Relaxed structures: Fm-3m CaS(100) on P63/mmc TlInS2(0001)

5 cells of CaS(100) on 6 of TlInS2(0001), with [011] along [2-1-10]; the film is strained by −0.7% and −4.4% in the plane and +1.0% along its normal. The learned potential PET-MAD placed the film on the substrate, for up to three pairs of terminations. DFT then relaxed up to 6 Å on each side of the interface, with the rest of the substrate held and the rest of the film rigid, and the same atoms of each slab alone.

The interface (35 Ca, 18 In, 71 S and 18 Tl atoms), relaxed in r2SCAN+rVV10:
142
Lattice="-1.9211 3.3274 0 -17.2897 -9.9822 0 0 0 56" pbc="T T F"
Tl -15.337 -8.852 7.075
Tl -9.574 -5.525 7.075
Tl -3.81 -2.198 7.075
S -17.275 -7.752 9.013
S -11.511 -4.425 9.013
S -5.748 -1.098 9.013
S -13.463 -7.77 9.05
S -7.7 -4.443 9.05
S -1.937 -1.115 9.05
In -11.546 -6.663 10.472
In -15.35 -6.643 10.47
In -9.586 -3.315 10.47
In -5.782 -3.336 10.472
In -3.823 0.012 10.47
In -0.019 -0.008 10.472
S -15.391 -8.884 11.911
S -9.628 -5.557 11.911
S -13.432 -5.534 11.916
S -7.669 -2.207 11.916
S -3.865 -2.229 11.911
S -1.905 1.121 11.916
Tl -17.29 -7.764 14.188
Tl -13.448 -7.764 14.188
Tl -11.526 -4.436 14.188
Tl -7.684 -4.436 14.188
Tl -5.763 -1.109 14.188
Tl -1.921 -1.109 14.188
S -15.369 -8.873 16.461
S -13.447 -5.546 16.461
S -9.605 -5.546 16.461
S -7.684 -2.218 16.461
S -3.842 -2.218 16.461
S -1.921 1.109 16.461
In -15.369 -6.655 17.905
In -11.526 -6.655 17.905
In -9.605 -3.327 17.905
In -5.763 -3.327 17.905
In -3.842 0 17.905
In 0 0 17.905
S -17.29 -7.764 19.349
S -13.448 -7.764 19.349
S -11.526 -4.436 19.349
S -7.684 -4.436 19.349
S -5.763 -1.109 19.349
S -1.921 -1.109 19.349
Tl -15.369 -8.873 21.622
Tl -13.447 -5.546 21.622
Tl -9.605 -5.546 21.622
Tl -7.684 -2.218 21.622
Tl -3.842 -2.218 21.622
Tl -1.921 1.109 21.622
S -7.682 -4.432 23.832
S -13.451 -7.763 23.917
S -17.264 -7.746 23.901
S -11.525 -4.432 23.87
S -5.725 -1.084 23.901
S -1.929 -1.111 23.912
In -15.338 -6.634 25.342
In -9.587 -3.312 25.264
In -5.775 -3.33 25.329
In -3.82 0.016 25.344
In -0.003 0.002 25.344
In -11.527 -6.651 25.354
S -9.58 -5.524 26.736
S -7.689 -2.217 26.713
S -15.371 -8.869 26.805
S -13.41 -5.52 26.8
S -3.85 -2.216 26.831
S -1.894 1.129 26.781
Tl -17.328 -7.784 28.66
Tl -11.49 -4.409 28.653
Tl -5.843 -1.15 28.661
S -14.432 -8.296 31.746
S -10.978 -6.303 31.733
S -7.51 -4.3 31.733
S -4.043 -2.299 31.73
S -0.589 -0.304 31.734
Ca -13.681 -5.644 31.801
Ca -10.188 -3.628 31.817
Ca -6.751 -1.643 31.841
Ca -3.269 0.367 31.791
Ca -17.11 -7.624 31.885
Ca -14.421 -8.289 34.618
Ca -10.97 -6.297 34.609
S -13.656 -5.629 34.622
Ca -7.51 -4.299 34.61
S -10.201 -3.634 34.625
Ca -4.047 -2.299 34.608
S -6.739 -1.636 34.636
Ca -0.598 -0.308 34.614
S -3.282 0.36 34.62
S -17.116 -7.626 34.658
S -14.425 -8.291 37.481
Ca -17.114 -7.625 37.481
S -10.966 -6.294 37.481
Ca -13.656 -5.629 37.481
S -7.509 -4.298 37.481
Ca -10.198 -3.632 37.481
S -4.051 -2.301 37.481
Ca -6.74 -1.636 37.481
S -0.593 -0.305 37.481
Ca -3.282 0.361 37.481
Ca -14.425 -8.291 40.353
S -17.114 -7.625 40.353
Ca -10.966 -6.294 40.353
S -13.656 -5.629 40.353
Ca -7.509 -4.298 40.353
S -10.198 -3.632 40.353
Ca -4.051 -2.301 40.353
S -6.74 -1.636 40.353
Ca -0.593 -0.305 40.353
S -3.282 0.361 40.353
S -14.425 -8.291 43.224
Ca -17.114 -7.625 43.224
S -10.966 -6.294 43.224
Ca -13.656 -5.629 43.224
S -7.509 -4.298 43.224
Ca -10.198 -3.632 43.224
S -4.051 -2.301 43.224
Ca -6.74 -1.636 43.224
S -0.593 -0.305 43.224
Ca -3.282 0.361 43.224
Ca -14.418 -8.29 46.102
S -17.11 -7.625 46.07
Ca -10.96 -6.294 46.102
S -13.652 -5.628 46.07
Ca -7.503 -4.297 46.102
S -10.194 -3.632 46.07
Ca -4.045 -2.301 46.102
S -6.736 -1.635 46.07
Ca -0.587 -0.304 46.102
S -3.278 0.361 46.07
Ca -17.108 -7.627 48.889
Ca -13.65 -5.631 48.889
Ca -10.192 -3.635 48.889
Ca -6.734 -1.638 48.889
Ca -3.277 0.358 48.889
S -14.419 -8.292 48.976
S -10.961 -6.296 48.976
S -7.503 -4.299 48.976
S -4.045 -2.303 48.976
S -0.587 -0.306 48.976

The strained slab of Fm-3m CaS(100) alone (35 Ca and 35 S atoms), relaxed in r2SCAN+rVV10:
70
Lattice="-1.9211 3.3274 0 -17.2897 -9.9822 0 0 0 30.72" pbc="T T F"
S -14.417 -8.28 6.737
S -10.96 -6.284 6.737
S -7.502 -4.287 6.737
S -4.044 -2.291 6.737
S -0.586 -0.294 6.737
Ca -17.107 -7.615 6.834
Ca -13.649 -5.618 6.833
Ca -10.191 -3.622 6.833
Ca -6.734 -1.626 6.833
Ca -3.275 0.371 6.833
Ca -14.419 -8.279 9.614
S -17.109 -7.614 9.636
Ca -10.961 -6.283 9.614
S -13.651 -5.617 9.636
Ca -7.503 -4.286 9.614
S -10.193 -3.621 9.636
Ca -4.045 -2.29 9.614
S -6.735 -1.624 9.636
Ca -0.587 -0.293 9.614
S -3.277 0.372 9.636
S -14.421 -8.278 12.487
Ca -17.11 -7.612 12.487
S -10.963 -6.281 12.487
Ca -13.652 -5.616 12.487
S -7.505 -4.285 12.487
Ca -10.194 -3.619 12.487
S -4.047 -2.288 12.487
Ca -6.736 -1.623 12.487
S -0.589 -0.292 12.487
Ca -3.279 0.374 12.487
Ca -14.421 -8.278 15.358
S -17.11 -7.612 15.358
Ca -10.963 -6.281 15.358
S -13.652 -5.616 15.358
Ca -7.505 -4.285 15.358
S -10.194 -3.619 15.358
Ca -4.047 -2.288 15.358
S -6.736 -1.623 15.358
Ca -0.589 -0.292 15.358
S -3.279 0.374 15.358
S -14.421 -8.278 18.23
Ca -17.11 -7.612 18.23
S -10.963 -6.281 18.23
Ca -13.652 -5.616 18.23
S -7.505 -4.285 18.23
Ca -10.194 -3.619 18.23
S -4.047 -2.288 18.23
Ca -6.736 -1.623 18.23
S -0.589 -0.292 18.23
Ca -3.279 0.374 18.23
Ca -14.415 -8.277 21.107
S -17.106 -7.612 21.076
Ca -10.957 -6.281 21.107
S -13.648 -5.615 21.076
Ca -7.499 -4.284 21.107
S -10.19 -3.619 21.076
Ca -4.041 -2.288 21.107
S -6.732 -1.622 21.076
Ca -0.583 -0.291 21.107
S -3.274 0.374 21.076
Ca -17.105 -7.614 23.895
Ca -13.647 -5.618 23.895
Ca -10.189 -3.622 23.895
Ca -6.731 -1.625 23.895
Ca -3.273 0.371 23.895
S -14.415 -8.279 23.982
S -10.957 -6.283 23.982
S -7.499 -4.286 23.982
S -4.041 -2.29 23.982
S -0.583 -0.293 23.982
